Relaxed structures: BeCu2SiS4

In BeCu2SiS4, one S atom in 20 was replaced by Te or I. All runs used one cell of 40 atoms, in which the atoms and the lattice relaxed.

BeCu2SiS4 (I-42m), relaxed in CAM-B3LYP:
{"group": "I-42m", "cell": {"a": 5.022, "c": 10.832}, "sites": [["Be", "2a", 0, 0, 0], ["Cu", "4d", 0, 0.5, 0.25], ["S", "8i", 0.2497, 0.2497, 0.3875], ["Si", "2b", 0, 0, 0.5]]}

Te substituting for S in BeCu2SiS4 (I-42m), 1 in 20, relaxed in HSE06:
40
Lattice="-2.4951 -7.5446 5.4168 2.4923 7.5477 5.4199 -7.5596 2.5405 -5.4155" pbc="T T T"
Cu -7.515 0.014 -2.722
Cu -5.004 2.521 -2.738
S -6.266 3.773 -1.278
S -6.282 -1.238 -1.223
S -3.813 1.271 -1.19
Si -7.474 2.449 -0.065
Si -7.565 -2.453 0.015
Be -5.008 -0.025 0.023
Si -2.525 2.519 0.015
Be -5.033 5.03 -0.029
S -6.302 -3.7 1.218
S -3.736 -1.275 1.234
S -6.26 1.209 1.213
S -1.261 1.261 1.227
S -3.799 3.777 1.221
S -6.253 6.318 1.196
S -3.79 8.835 1.211
Cu -5.016 -2.496 2.713
Cu -7.563 0.023 2.708
Cu -2.504 0.011 2.724
Cu -5.082 2.535 2.684
Cu -0.011 2.507 2.724
Cu -2.565 5.051 2.703
S -1.244 -1.294 4.146
S -3.813 1.282 4.14
S -3.781 -3.73 4.222
S -6.295 -1.238 4.164
S -6.281 3.803 4.216
S -1.27 3.81 4.152
S 1.247 6.268 4.207
Be -2.651 2.658 5.319
Be -2.496 -7.537 5.418
Be -2.522 -2.492 5.421
Si -5.051 0.028 5.391
Si 0.001 5.015 5.425
S -1.279 -3.751 6.646
S -3.829 -1.262 6.611
Te -1.316 1.314 6.801
Cu -2.705 -0.17 8.277
Cu 0.168 2.704 8.28

Te substituting for S in BeCu2SiS4 (I-42m), 1 in 20, relaxed in PBEsol:
40
Lattice="-2.4906 -7.527 5.2681 2.4875 7.5302 5.2711 -7.5397 2.5326 -5.2666" pbc="T T T"
Cu -4.984 2.519 -2.666
Cu -7.491 0.014 -2.648
S -6.239 3.777 -1.288
S -6.257 -1.227 -1.229
S -3.821 1.262 -1.189
Si -7.454 2.442 -0.074
Si -7.546 -2.45 0.016
Be -5 -0.028 0.026
Be 0.001 0.004 0.006
Si -2.519 2.513 0.019
Be -5.021 5.016 -0.027
S -6.269 -3.703 1.22
S -3.738 -1.262 1.24
S -6.244 1.196 1.221
S -1.247 1.246 1.234
S -3.803 3.777 1.229
S -6.224 6.289 1.207
S -3.783 8.824 1.221
Cu -5.005 -2.491 2.641
Cu -7.543 0.017 2.637
Cu -2.499 0.007 2.646
Cu -5.072 2.525 2.606
Cu -0.008 2.5 2.646
Cu -2.561 5.037 2.626
S -1.253 -1.301 3.987
S -6.288 -1.247 4.014
S -3.794 1.283 3.977
S -1.273 3.792 3.988
S -3.763 -3.704 4.076
S -6.269 3.775 4.066
S 1.257 6.256 4.058
Be -2.649 2.657 5.148
Si -5.036 0.028 5.244
Be -2.512 -2.48 5.277
Si 0 4.998 5.279
S -1.286 -3.733 6.505
S -3.808 -1.267 6.473
Te -1.324 1.323 6.632
Cu -2.698 -0.168 8.069
Cu 0.166 2.697 8.071

Te substituting for S in BeCu2SiS4 (I-42m), 1 in 20, relaxed in r2SCAN:
40
Lattice="-2.5015 -7.5579 5.3341 2.4987 7.5608 5.3368 -7.5706 2.5423 -5.3328" pbc="T T T"
Cu -7.523 0.013 -2.681
Cu -5.007 2.526 -2.697
S -6.273 3.782 -1.287
S -6.291 -1.241 -1.228
S -3.822 1.271 -1.192
Si -7.484 2.45 -0.074
Si -7.576 -2.46 0.016
Be -5.019 -0.026 0.025
Be 0.001 0.006 0.005
Si -2.529 2.523 0.017
Be -5.041 5.037 -0.027
S -6.309 -3.71 1.221
S -3.745 -1.278 1.24
S -6.273 1.21 1.22
S -1.261 1.261 1.234
S -3.808 3.783 1.228
S -6.259 6.326 1.206
S -3.79 8.85 1.219
Cu -5.091 2.537 2.641
Cu -5.026 -2.503 2.673
Cu -7.573 0.019 2.669
Cu -2.51 0.008 2.68
Cu -0.009 2.512 2.68
Cu -2.57 5.057 2.66
S -3.819 1.28 4.046
S -3.787 -3.733 4.139
S -1.249 -1.298 4.054
S -6.305 -1.244 4.078
S -6.288 3.805 4.13
S -1.27 3.816 4.058
S 1.252 6.276 4.122
Be -2.657 2.664 5.223
Be -2.526 -2.496 5.341
Si -5.057 0.026 5.309
Si 0.002 5.021 5.344
S -3.834 -1.266 6.537
S -1.281 -3.757 6.571
Te -1.319 1.317 6.708
Cu -2.707 -0.17 8.159
Cu 0.166 2.707 8.161

Te substituting for S in BeCu2SiS4 (I-42m), 1 in 20, relaxed in r2SCAN+rVV10:
40
Lattice="-2.493 -7.5335 5.3146 2.4901 7.5364 5.3173 -7.5461 2.5345 -5.3132" pbc="T T T"
Cu -7.496 0.014 -2.671
Cu -4.988 2.518 -2.687
S -6.251 3.771 -1.286
S -6.269 -1.235 -1.226
S -3.813 1.265 -1.189
Si -7.46 2.442 -0.073
Si -7.553 -2.451 0.017
Be -5.002 -0.027 0.027
Be 0.001 0.006 0.005
Si -2.521 2.514 0.018
Be -5.024 5.02 -0.029
S -6.285 -3.699 1.219
S -3.734 -1.272 1.239
S -6.251 1.204 1.219
S -1.255 1.255 1.233
S -3.799 3.773 1.227
S -6.234 6.303 1.203
S -3.779 8.825 1.217
Cu -5.078 2.53 2.632
Cu -5.009 -2.495 2.664
Cu -7.55 0.02 2.659
Cu -2.501 0.008 2.67
Cu -0.009 2.503 2.67
Cu -2.564 5.041 2.651
S -1.247 -1.296 4.036
S -3.804 1.278 4.028
S -1.268 3.802 4.04
S -3.773 -3.719 4.121
S -6.287 -1.242 4.059
S -6.27 3.79 4.113
S 1.25 6.259 4.105
Be -2.648 2.656 5.202
Be -2.518 -2.486 5.322
Si -5.042 0.027 5.288
Si 0.002 5.005 5.324
S -1.28 -3.742 6.55
S -3.821 -1.265 6.515
Te -1.317 1.315 6.687
Cu -2.703 -0.172 8.129
Cu 0.168 2.702 8.131

Te substituting for S in BeCu2SiS4 (I-42m), 1 in 20, relaxed in CAM-B3LYP:
40
Lattice="-2.5087 -7.5828 5.4515 2.506 7.5856 5.4542 -7.5969 2.552 -5.4502" pbc="T T T"
Cu -5.033 2.537 -2.754
Cu -7.556 0.015 -2.741
S -6.301 3.787 -1.272
S -6.319 -1.249 -1.221
S -3.823 1.279 -1.189
Si -7.511 2.461 -0.066
Si -7.602 -2.468 0.012
Be -5.035 -0.021 0.021
Si -2.538 2.532 0.013
Be -5.058 5.057 -0.025
S -6.34 -3.716 1.212
S -3.754 -1.284 1.229
S -6.293 1.22 1.207
S -1.272 1.272 1.222
S -3.812 3.793 1.218
S -6.294 6.353 1.197
S -3.803 8.872 1.208
Cu -5.044 -2.508 2.73
Cu -7.598 0.019 2.725
Cu -2.516 0.01 2.741
Cu -5.101 2.544 2.701
Cu -0.012 2.52 2.741
Cu -2.575 5.075 2.721
S -1.244 -1.296 4.185
S -6.321 -1.242 4.206
S -3.836 1.282 4.181
S -1.273 3.832 4.192
S 1.249 6.294 4.245
S -3.803 -3.755 4.259
S -6.309 3.827 4.252
Si -5.075 0.025 5.428
Be -2.661 2.667 5.359
Be -2.508 -7.576 5.453
Be -2.537 -2.508 5.456
Si 0 5.041 5.46
S -3.847 -1.263 6.646
S -1.278 -3.776 6.677
Te -1.318 1.315 6.828
Cu -2.699 -0.157 8.324
Cu 0.153 2.699 8.324

I substituting for S in BeCu2SiS4 (I-42m), 1 in 20, spin-polarized, relaxed in HSE06:
40
Lattice="-2.4355 -7.5599 5.3852 2.414 7.5803 5.4045 -7.6276 2.6344 -5.3743" pbc="T T T"
Cu -7.582 0.087 -2.702
Cu -5.07 2.595 -2.7
S -6.307 -1.183 -1.248
S -3.856 1.323 -1.171
S -6.331 3.841 -1.246
Si -7.64 -2.34 -0.01
Be -4.972 -0.052 0.029
Si -7.435 2.434 0.03
Si -2.564 2.559 0.037
Be -5.1 5.079 -0.023
S -6.385 -3.578 1.194
S -3.683 -1.292 1.222
S -6.179 1.131 1.234
S -1.282 1.274 1.209
S -3.846 3.831 1.232
S -6.362 6.393 1.18
S -3.915 8.939 1.211
Cu -5.036 -2.439 2.705
Cu -7.596 0.078 2.711
Cu -5.151 2.595 2.684
Cu -2.624 5.137 2.694
Cu -2.495 0.046 2.758
Cu -0.046 2.488 2.753
S -1.221 -1.295 4.135
S -3.853 1.354 4.123
S -1.335 3.854 4.114
S -3.789 -3.669 4.219
S -6.316 -1.181 4.16
S -6.4 3.906 4.16
S 1.202 6.289 4.155
Be -2.836 2.851 5.27
Be -2.512 -2.447 5.398
Si -5.095 0.109 5.383
Si -0.04 5.029 5.395
S -1.288 -3.75 6.599
S -3.826 -1.174 6.581
I -1.566 1.583 6.818
Cu -2.784 -0.164 8.329
Cu 0.147 2.839 8.315
Be -0.023 0.026 10.77

I substituting for S in BeCu2SiS4 (I-42m), 1 in 20, spin-polarized, relaxed in PBEsol:
40
Lattice="-2.431 -7.544 5.2317 2.4141 7.5592 5.2452 -7.6063 2.6253 -5.223" pbc="T T T"
Cu -7.563 0.082 -2.615
Cu -5.057 2.589 -2.624
S -6.281 -1.177 -1.251
S -6.312 3.853 -1.259
S -3.864 1.316 -1.178
Si -7.619 -2.344 -0.004
Be -4.961 -0.058 0.025
Si -7.418 2.438 0.037
Si -2.553 2.552 0.035
Be -5.088 5.066 -0.027
S -6.345 -3.597 1.201
S -3.692 -1.272 1.228
S -6.157 1.116 1.239
S -1.267 1.258 1.213
S -3.847 3.831 1.228
S -6.325 6.363 1.182
S -3.912 8.921 1.218
Cu -5.024 -2.439 2.628
Cu -7.578 0.071 2.634
Cu -5.133 2.586 2.601
Cu -2.616 5.116 2.611
Cu -2.496 0.038 2.67
Cu -0.041 2.491 2.662
S -1.331 3.834 3.944
S -1.233 -1.291 3.976
S -6.309 -1.196 3.999
S -3.828 1.346 3.953
S -6.378 3.863 4
S 1.216 6.28 3.996
S -3.766 -3.65 4.058
Be -2.827 2.844 5.082
Be -2.5 -2.435 5.245
Si -5.081 0.104 5.226
Si -0.036 5.015 5.242
S -3.806 -1.186 6.43
S -1.296 -3.731 6.452
I -1.527 1.547 6.602
Cu -2.759 -0.155 8.098
Cu 0.155 2.811 8.093
Be -0.017 0.016 10.466

I substituting for S in BeCu2SiS4 (I-42m), 1 in 20, spin-polarized, relaxed in r2SCAN:
40
Lattice="-2.4416 -7.5724 5.3007 2.421 7.592 5.319 -7.6369 2.6353 -5.2904" pbc="T T T"
Cu -7.592 0.083 -2.655
Cu -5.077 2.599 -2.657
S -6.314 -1.189 -1.252
S -6.342 3.853 -1.255
S -3.866 1.325 -1.174
Si -7.649 -2.351 -0.007
Be -4.979 -0.056 0.032
Si -7.438 2.433 0.031
Si -2.567 2.563 0.039
Be -5.111 5.087 -0.025
S -6.387 -3.595 1.199
S -3.694 -1.293 1.229
S -6.185 1.126 1.24
S -1.283 1.273 1.216
S -3.855 3.838 1.235
S -6.365 6.404 1.186
S -3.917 8.95 1.219
Cu -5.16 2.599 2.641
Cu -2.628 5.141 2.649
Cu -5.046 -2.445 2.666
Cu -2.504 0.042 2.711
Cu -7.609 0.077 2.672
Cu -0.044 2.498 2.704
S -1.226 -1.292 4.045
S -3.857 1.349 4.028
S -1.333 3.86 4.018
S -3.792 -3.672 4.133
S -6.328 -1.188 4.071
S -6.405 3.902 4.07
S 1.207 6.302 4.064
Be -2.838 2.853 5.17
Be -2.511 -2.448 5.315
Si -5.102 0.106 5.298
Si -0.039 5.038 5.309
S -1.288 -3.756 6.522
S -3.833 -1.181 6.503
I -1.55 1.569 6.707
Cu -2.786 -0.16 8.203
Cu 0.153 2.842 8.196
Be -0.021 0.023 10.603

I substituting for S in BeCu2SiS4 (I-42m), 1 in 20, spin-polarized, relaxed in r2SCAN+rVV10:
40
Lattice="-2.4302 -7.5485 5.278 2.4106 7.5676 5.296 -7.6149 2.6309 -5.2685" pbc="T T T"
Cu -7.57 0.09 -2.641
Cu -5.063 2.594 -2.644
S -6.293 -1.18 -1.252
S -3.856 1.321 -1.175
S -6.327 3.844 -1.248
Si -7.628 -2.339 -0.008
Be -4.958 -0.06 0.029
Si -7.415 2.428 0.043
Si -2.559 2.556 0.038
Be -5.097 5.071 -0.024
S -6.366 -3.581 1.196
S -3.679 -1.288 1.227
S -6.16 1.116 1.237
S -1.277 1.266 1.212
S -3.847 3.827 1.231
S -6.342 6.384 1.181
S -3.912 8.928 1.216
Cu -5.15 2.594 2.629
Cu -2.624 5.126 2.636
Cu -5.03 -2.436 2.653
Cu -2.496 0.043 2.702
Cu -7.587 0.078 2.66
Cu -0.046 2.487 2.695
S -1.222 -1.285 4.031
S -6.31 -1.185 4.049
S -3.844 1.349 4.005
S -1.332 3.847 3.995
S -6.39 3.889 4.047
S 1.206 6.284 4.041
S -3.777 -3.656 4.111
Be -2.834 2.85 5.142
Be -2.504 -2.436 5.295
Si -5.088 0.109 5.274
Si -0.037 5.021 5.285
S -1.289 -3.742 6.498
S -3.819 -1.176 6.476
I -1.544 1.567 6.673
Cu -2.771 -0.156 8.165
Cu 0.154 2.836 8.162
Be -0.02 0.023 10.558

I substituting for S in BeCu2SiS4 (I-42m), 1 in 20, spin-polarized, relaxed in CAM-B3LYP:
40
Lattice="-2.454 -7.5935 5.4271 2.4274 7.6201 5.453 -7.6598 2.6392 -5.4142" pbc="T T T"
Cu -7.611 0.074 -2.732
Cu -5.094 2.603 -2.726
S -6.351 3.852 -1.252
S -6.341 -1.198 -1.243
S -3.866 1.326 -1.163
Si -7.672 -2.36 -0.008
Be -5.002 -0.043 0.036
Si -7.464 2.435 0.007
Si -2.577 2.572 0.04
Be -5.126 5.101 -0.021
S -6.419 -3.594 1.192
S -3.705 -1.3 1.222
S -6.217 1.146 1.23
S -1.292 1.287 1.211
S -3.86 3.844 1.233
S -6.405 6.425 1.188
S -3.922 8.97 1.215
Cu -5.064 -2.445 2.735
Cu -7.632 0.082 2.737
Cu -5.17 2.601 2.71
Cu -2.638 5.155 2.719
Cu -2.504 0.049 2.783
Cu -0.049 2.505 2.776
S -1.223 -1.308 4.168
S -6.346 -1.18 4.212
S -3.875 1.357 4.18
S -6.427 3.932 4.213
S -1.34 3.876 4.172
S 1.198 6.32 4.207
S -3.812 -3.691 4.27
Be -2.841 2.856 5.332
Be -2.522 -2.462 5.44
Si -5.117 0.105 5.433
Si -0.047 5.06 5.444
S -1.284 -3.77 6.639
S -3.848 -1.177 6.631
I -1.591 1.603 6.897
Cu -2.796 -0.155 8.392
Cu 0.136 2.846 8.381
Be -0.028 0.033 10.857
